Relaxed structures from a DFT study of CHCHCH adsorbed on Si-terminated hexagonal MoSi2(10-11)

They can include metastable forms and reference structures, such as a clean host or a free molecule. Learned potentials proposed many of the starting structures, and made any amorphous part.

A slab (C3H3Mo18Si42), relaxed in rev-vdW-DF2 with the first 27 atoms held:
66
Lattice="10.3614 0 0 -1.1248 10.3002 0 0 0 22.5" pbc="T T F"
Si 4.466 0.665 6
Si 9.451 2.389 6.018
Si 7.545 4.098 6
Si 2.169 5.822 6.018
Si 0.262 7.532 6
Si 5.248 9.255 6.018
Si 1.502 1.751 6.596
Si 4.58 5.184 6.596
Si 7.659 8.617 6.596
Si 7.383 1.099 7.139
Mo 5.476 2.832 7.148
Si 0.1 4.532 7.139
Mo 8.555 6.265 7.148
Si 3.179 7.965 7.139
Mo 1.273 9.699 7.148
Mo 9.818 0.487 7.717
Mo 2.536 3.92 7.717
Mo 5.614 7.354 7.717
Si 3.408 1.566 8.296
Mo 8.417 3.292 8.287
Si 6.487 4.999 8.296
Mo 1.134 6.726 8.287
Si -0.796 8.433 8.296
Mo 4.213 10.159 8.287
Si 0.491 2.657 8.839
Si 3.57 6.09 8.839
Si 6.649 9.524 8.839
Si 1.391 0.374 9.354
Si 6.353 2.095 9.45
Si 4.47 3.798 9.387
Si 9.445 5.541 9.42
Si 7.541 7.243 9.373
Si 2.162 8.963 9.413
Si 8.753 1.479 10.067
Si 1.492 4.918 10.082
Si 4.561 8.368 10.139
Mo 2.362 2.555 10.487
Mo 5.421 5.983 10.469
Mo 8.478 9.428 10.487
Si 4.257 0.806 10.593
Si 7.352 4.275 10.574
Si 0.067 7.691 10.564
Mo 9.792 3.637 11.145
Mo 6.71 0.201 11.235
Mo 2.513 7.066 11.201
Mo 8.345 6.478 11.6
Mo 1.009 9.907 11.571
Mo 5.301 3.066 11.662
Si 0.256 1.278 11.832
Si 3.394 4.712 11.825
Si 6.48 8.127 11.855
Si 7.748 2.478 12.229
Si 0.38 5.867 12.248
Si 3.311 9.258 12.354
Si 1.409 3.508 12.813
Si 6.334 5.193 12.817
Si 4.608 6.874 12.825
Si 9.38 8.569 12.81
Si 8.809 0.036 12.856
Si 2.758 1.582 12.907
C 4.546 10.208 13.367
C 4.386 2.126 13.651
C 5.466 1.248 13.837
H 5.234 9.636 13.995
H 4.365 2.985 14.329
H 6.247 1.601 14.532

A slab (C3H3Mo18Si42), relaxed in rev-vdW-DF2 with the first 27 atoms held:
66
Lattice="10.3614 0 0 -1.1248 10.3002 0 0 0 22.5" pbc="T T F"
Si 4.466 0.665 6
Si 9.451 2.389 6.018
Si 7.545 4.098 6
Si 2.169 5.822 6.018
Si 0.262 7.532 6
Si 5.248 9.255 6.018
Si 1.502 1.751 6.596
Si 4.58 5.184 6.596
Si 7.659 8.617 6.596
Si 7.383 1.099 7.139
Mo 5.476 2.832 7.148
Si 0.1 4.532 7.139
Mo 8.555 6.265 7.148
Si 3.179 7.965 7.139
Mo 1.273 9.699 7.148
Mo 9.818 0.487 7.717
Mo 2.536 3.92 7.717
Mo 5.614 7.354 7.717
Si 3.408 1.566 8.296
Mo 8.417 3.292 8.287
Si 6.487 4.999 8.296
Mo 1.134 6.726 8.287
Si -0.796 8.433 8.296
Mo 4.213 10.159 8.287
Si 0.491 2.657 8.839
Si 3.57 6.09 8.839
Si 6.649 9.524 8.839
Si 1.395 0.37 9.357
Si 6.371 2.106 9.44
Si 4.488 3.792 9.375
Si 9.433 5.521 9.427
Si 7.549 7.236 9.357
Si 2.173 8.976 9.403
Si 8.765 1.484 10.06
Si 1.466 4.91 10.092
Si 4.571 8.348 10.077
Mo 2.369 2.565 10.516
Mo 5.407 5.972 10.504
Si 0.049 7.68 10.549
Mo 8.493 9.422 10.475
Si 4.271 0.847 10.604
Si 7.383 4.261 10.601
Mo 2.481 7.103 11.133
Mo 6.706 0.186 11.163
Mo 9.833 3.604 11.219
Mo 8.337 6.493 11.585
Mo 1.032 9.867 11.574
Mo 5.295 3.08 11.657
Si 3.368 4.773 11.746
Si 0.228 1.204 11.791
Si 6.49 8.158 11.828
Si 7.703 2.386 12.248
Si 0.346 5.905 12.246
Si 3.452 9.278 12.216
Si 6.37 5.255 12.813
Si 4.598 6.971 12.825
Si 9.37 8.574 12.811
Si 2.752 1.479 12.932
Si 1.399 3.4 12.931
Si 7.63 10.299 12.875
C 2.914 4.43 13.607
C 4.263 2.272 13.682
C 4.089 3.627 13.998
H 5.055 1.714 14.192
H 2.724 5.314 14.225
H 4.777 4.106 14.705
